Relaxed structures: amorphous Si80Al14P6 oxide

A learned potential made each cell by melting and quenching, and DFT then relaxed it at 0 K.

A cell of the glass, with its volume free (Al4O65P2Si27), relaxed in r2SCAN+rVV10:
98
Lattice="11.4211 0 0 0 11.4211 0 0 0 11.4211" pbc="T T T"
Si 9.942 3.055 0.012
O 2.321 1.46 0.129
Si 0.728 1.109 0.229
Si 3.418 2.633 0.393
Al 4.641 7.461 0.389
O 4.667 5.679 0.518
O 10.152 9.377 0.521
Si 6.239 5.562 0.765
Si 9.913 7.8 0.911
O 2.666 3.847 1.104
O 6.354 7.255 1.123
O 6.798 0.933 1.186
O 2.098 10.506 1.248
O 3.613 8.393 1.34
Si 2.067 8.854 1.272
O 4.472 11.363 1.379
O 4.664 2.371 1.518
O 9.823 2.869 1.626
O 10.954 6.865 1.641
O 0.254 1.092 1.804
P 5.421 1.086 1.836
O 8.666 7.768 1.931
O 6.812 4.667 1.989
Si 7.172 8.178 2.247
O 6.969 9.747 2.153
Si 3.14 11.062 2.313
Si 11.083 2.406 2.543
Si 2.146 4.333 2.593
O 1.255 8.558 2.588
Al 7.254 11.331 2.64
O 1.869 5.871 2.674
O 0.756 3.502 2.854
Al 0.614 7.016 3.001
O 2.741 0.993 3.188
O 5.778 0.809 3.303
O 8.544 0.478 3.636
Si 7.017 4.276 3.569
O 7.978 2.915 3.656
O 6.638 7.646 3.665
O 3.352 10.205 3.715
O 3.175 3.897 3.765
O 10.347 2.106 4.006
P 8.856 1.824 4.26
O 5.677 3.844 4.323
O 7.819 5.433 4.325
Si 2.826 0.08 4.591
O 11.381 7.004 4.606
Si 7.509 6.964 4.857
Si 4.196 4.131 4.982
O 8.873 7.814 5.002
O 1.352 0.055 5.277
O 3.885 0.511 5.73
O 4.203 5.568 5.678
Si 10.261 7.281 5.684
O 8.646 1.767 5.772
O 3.853 3.066 6.167
O 6.649 6.944 6.186
O 9.762 5.87 6.361
Al 5.064 6.626 6.699
Si 0.927 0.39 6.82
O 10.673 8.37 6.83
O 10.939 1.187 6.889
Si 3.618 1.642 6.875
Si 9.542 1.914 7.18
O 2.089 1.378 7.402
O 9.687 3.481 7.446
O 4.227 7.863 7.596
O 0.797 10.415 7.605
Si 9.417 5.065 7.691
O 4.614 1.484 8.128
Si -0.001 9.075 8.07
O 7.908 5.276 8.244
O 8.694 1.182 8.323
O 5.402 5.972 8.585
O 1.036 8.01 8.702
O 10.407 5.624 8.803
O 6.168 3.497 8.858
Si 4.428 7.311 9.08
Si 6.629 5.005 9.167
O 10.381 9.544 9.231
Si 5.397 2.169 9.355
O 3.061 6.76 9.78
O 6.544 1.122 9.855
Si 8.174 1.098 9.873
Si 1.569 7.321 10.06
O 5.154 8.086 10.259
Si 10.533 5.87 10.382
O 4.318 2.683 10.47
O 0.704 6.058 10.555
Si 10.253 10.331 10.639
O 8.881 11.235 10.565
O 8.681 2.426 10.653
O 6.949 5.235 10.753
O 0.161 11.264 10.827
O 9.638 7.13 10.858
O 11.352 2.384 10.982
O 9.959 4.612 11.172
O 1.498 8.429 11.229

A cell of the glass, with its volume free (Al6O68P2Si27), relaxed in r2SCAN+rVV10:
103
Lattice="11.6334 0 0 0 11.6334 0 0 0 11.6334" pbc="T T T"
Si 5.108 4.546 0.053
O 9.602 6.941 0.241
O 0.328 11.236 0.222
O 9.398 0.518 0.33
O 8.533 3.034 0.685
O 6.602 4.959 0.678
Si 4.555 10.81 0.814
O 2.902 10.638 1.007
Si 10.795 0.232 1.109
Si 0.598 2.93 1.191
O 4.187 4.201 1.349
O 4.992 0.619 1.361
O 5.371 9.595 1.438
Si 7.643 4.068 1.522
O 11.362 1.651 1.622
Si 8.827 6.924 1.625
O 7.435 7.611 1.676
O 2.061 2.766 1.752
O 11.453 4.231 1.861
O 8.893 5.196 2.104
O 10.451 10.883 2.332
Al 6.677 9.054 2.395
Si 3.242 3.535 2.518
O 9.81 7.566 2.756
O 7.873 10.304 2.767
O 6.982 3.54 2.854
Si 10.218 4.295 2.871
Al 4.838 0.969 3.045
O 9.614 2.838 3.153
O 4.019 2.468 3.375
Si 9.24 10.762 3.406
O 2.415 4.578 3.523
O 4.033 11.206 3.675
O 6.296 1.241 3.942
O 6.131 8.433 3.918
P 9.982 8.003 4.225
O 9.354 0.464 4.342
Si 6.71 2.734 4.257
O 10.577 4.961 4.297
O 2.215 9.309 4.25
O 9.755 9.517 4.395
O 11.409 7.686 4.507
Si 9.433 2.05 4.587
Si 3.3 10.335 4.716
Si 2.205 5.116 5.032
O 5.728 3.714 5.062
O 9.002 7.269 5.119
Al 1.313 8.158 5.134
O 8.066 2.667 5.172
O 2.134 6.675 5.157
O 10.644 2.628 5.526
Si 5.968 8.438 5.465
O 4.629 9.465 5.746
Si 10.806 4.242 5.777
O 3.39 4.604 5.946
O 0.841 4.549 6.066
O 5.478 6.999 6.058
O 2.952 11.069 6.145
Si 4.731 3.825 6.3
O 7.195 8.916 6.404
Al 8.505 7.828 6.745
O 0.817 8.798 6.702
O 4.195 2.412 6.853
O 9.821 4.802 6.897
O 5.41 0.056 7.02
Si 4.268 10.56 6.964
O 5.555 4.696 7.4
Si 5.879 6.271 7.444
O 10.088 8.282 7.406
O 7.562 6.449 7.546
O 0.332 6.591 7.721
P 11.577 8.063 7.708
Si 4.952 1.394 7.836
Al 1.156 5.047 7.945
O 6.237 2.166 8.341
Al 8.751 5.208 8.256
O 3.985 9.946 8.408
O 2.737 5.267 8.619
O 4.976 6.854 8.655
O 0.173 3.896 8.783
O 3.932 0.87 8.981
O 0.292 8.652 9.104
O 7.807 4.088 9.175
O 9.569 6.361 9.278
Si 3.666 6.277 9.474
Si 6.798 2.924 9.639
Si 3.729 11.021 9.633
O 2.675 7.523 9.852
O 2.204 10.858 10.122
O 10.126 2.24 10.19
Si 11.212 3.443 10.193
Si 1.175 7.893 10.306
O 7.56 1.696 10.396
O 5.556 3.408 10.601
Si 10.342 6.172 10.652
O 0.282 6.599 10.651
O 4.763 10.758 10.814
O 4.3 5.67 10.851
O 10.364 4.601 10.961
Si 8.915 1.866 11.216
O 0.763 3.064 11.229
O 1.236 8.869 11.566
Si 1.691 10.429 11.608

A cell of the glass, with its volume free (Al4O65P2Si27), relaxed in r2SCAN+rVV10:
98
Lattice="11.0652 0 0 0 11.0652 0 0 0 11.0652" pbc="T T T"
O 9.815 5.214 0.599
Si 6.806 6.98 0.552
O 0.633 0.733 1.134
O 9.469 9.769 1.124
Si 0.554 2.332 1.173
O 7.238 8.385 1.26
O 4.091 3.334 1.404
Si 2.012 8.313 1.536
O 7.345 0.111 1.644
O 6.644 5.735 1.583
O 1.044 6.998 1.577
O 10.167 2.833 1.679
O 6.848 2.911 1.794
Si 8.023 9.712 1.86
Si 9.926 4.401 2.003
O 0.979 9.447 2.077
O 1.711 2.761 2.214
O 3.002 11.033 2.151
Si 1.391 10.974 2.315
Si 7.027 4.398 2.421
Si 6.786 1.413 2.508
O 2.713 5.197 2.474
Si 3.013 3.628 2.584
O 3.133 8.024 2.622
O 5.222 1.118 2.729
O 8.574 4.563 2.843
O 0.135 4.94 2.781
Si 1.358 5.998 2.796
Si 4.205 11.053 3.26
O 8.191 9.44 3.491
O 4.932 9.67 3.612
O 0.914 0.459 3.76
O 6.095 4.594 3.787
O 7.583 1.523 3.882
O 3.461 3.354 4.107
Al 3.974 8.285 4.132
O 1.451 6.527 4.347
O 4.938 6.79 4.274
O 7.428 6.573 4.485
O 3.433 0.486 4.591
P 6.083 5.906 4.641
O 10.034 10.386 4.797
P 8.684 9.697 4.946
O 10.166 5.773 5.047
Si 0.344 0.106 5.218
Al 7.15 1.225 5.52
O 1.299 4.165 5.482
Si 0.624 5.662 5.469
Si 2.817 3.602 5.586
Al 8.798 6.625 5.589
O 8.903 8.386 5.665
O 3.231 8.575 5.708
O 7.756 10.594 5.742
O 5.506 1.227 5.989
O 11.028 1.457 6.021
Si 3.955 0.941 6.05
O 6.01 5.467 6.113
O 1.189 10.179 6.151
O 3.022 2.237 6.403
O 3.606 4.73 6.448
O 7.775 2.405 6.637
Si 2.595 9.59 6.779
O 0.726 6.273 7
O 8.528 5.82 7.098
O 3.58 10.841 7.101
Si 4.989 4.873 7.244
O 10.272 3.634 7.397
Si 10.783 2.063 7.503
O 5.607 3.494 7.792
Si 9.132 4.639 7.949
Si 7.039 2.742 8.036
O 9.768 1.148 8.325
O 1.115 2.073 8.347
O 2.268 9.035 8.292
O 4.82 5.983 8.418
Si 0.717 5.901 8.555
O 8.028 3.843 8.795
O 1.525 4.573 8.853
Al 8.409 0.436 9.008
O 6.998 1.398 8.955
O 10.106 5.587 9.099
Si 1.673 3.078 9.464
O 1.098 7.12 9.476
Si 1.563 8.672 9.692
O 8.724 10.005 9.739
O 3.208 2.831 9.952
Si 4.812 5.833 10.029
O 0.29 9.656 10.031
O 5.497 4.345 10.406
Si 9.417 6.254 10.54
O 7.824 6.422 10.451
O 3.385 5.365 10.707
O 9.929 7.734 10.699
Si 9.882 9.352 10.662
O 0.747 3.001 10.785
O 5.425 7.123 10.779
Si 4.029 3.835 10.942
O 2.462 8.636 11.052

A cell of the glass, with its volume free (Al6O68P2Si27), relaxed in r2SCAN+rVV10:
103
Lattice="11.2635 0 0 0 11.2635 0 0 0 11.2635" pbc="T T T"
O 4.408 2.85 0.013
O 5.961 0.539 0.093
Si 0.676 4.428 0.128
O 3.631 8.565 0.145
Si 7.856 5.79 0.217
O 6.333 5.304 0.326
O 8.637 1.996 0.352
Si 4.691 1.315 0.741
Si 6.83 10.672 0.844
Al 5.468 4.01 1.005
O 0.915 5.875 1.004
O 5.872 9.487 1.396
O 6.323 2.606 1.544
O 0.417 3.463 1.476
Si 4.469 8.728 1.502
O 9.298 8.65 1.513
Si 7.804 1.87 1.714
O 8.516 5.789 1.767
O 7.551 0.245 2.017
O 4.869 7.239 2.078
O 4.394 4.809 2.203
O 4.186 1.241 2.256
Si 0.966 6.311 2.56
O 3.574 9.488 2.591
O 8.5 2.461 3.012
Si 0.838 3.473 3.024
P 4.93 6.001 2.983
O 10.79 6.973 2.979
O 2.056 7.444 2.966
Si 9.696 8.132 2.956
O 6.428 5.689 3.245
O 2.03 2.426 3.256
Si 8.034 5.796 3.294
O 1.06 9.867 3.332
O 1.298 4.989 3.423
Si 2.365 8.94 3.507
Si 3.415 1.701 3.598
O 8.348 7.461 3.819
O 10.651 0.573 3.966
O 10.834 3.167 3.997
O 9.927 9.316 3.982
Al 9.44 1.751 4.258
O 4.347 6.27 4.344
Si 11.119 10.376 4.288
O 4.406 2.691 4.377
O 8.684 4.934 4.418
O 3.07 0.403 4.492
O 8.049 0.636 4.974
O 2.874 9.112 5.053
Al 10.068 4.212 5.184
Si 8.036 7.922 5.539
Si 3.238 10.577 5.666
Si 4.794 3.241 5.844
O 5.871 4.417 5.776
O 11.024 5.485 5.802
O 6.625 7.275 5.75
O 8.004 9.547 5.822
Al 5.361 6.086 5.869
O 0.178 10.177 5.862
O 9.56 2.622 6.006
O 4.74 10.63 6.246
P 8.057 11.042 6.195
O 9.264 7.385 6.375
O 3.435 3.808 6.563
O 5.329 1.963 6.693
O 2.328 11.018 6.932
Si 10.323 6.304 6.99
O 9.282 0.17 7.061
Si 5.388 0.47 7.236
Si 0.729 10.953 7.174
O 6.948 11.261 7.228
O 0.231 1.248 7.281
Si 9.94 1.709 7.33
O 4.365 6.198 7.277
Si 3.485 4.947 7.735
O 9.597 5.176 7.885
O 0.104 7.163 7.888
O 1.982 5.369 8.136
O 0.329 10.151 8.506
O 9.491 2.348 8.733
O 4.892 0.391 8.754
Si 1.114 6.462 8.941
O 4.076 4.159 9.06
O 2.8 1.793 9.33
O 2.976 10.086 9.331
Al 9.955 4.545 9.445
Si 3.516 0.32 9.612
O 2.069 7.559 9.619
Si 3.262 3.188 10.046
O 0.177 5.585 9.981
Si 11.128 10.143 10.071
O 10.008 8.959 10.217
Si 2.448 8.94 10.363
O 10.656 0.337 10.492
Al 9.91 1.891 10.478
O 10.892 3.394 10.485
O 8.686 4.856 10.533
O 2.154 4.002 10.834
O 7.969 7.338 10.969
O 1.107 9.594 11.001
O 7.828 9.983 11.058
O 3.563 0.408 11.231
Si 8.785 8.696 11.224
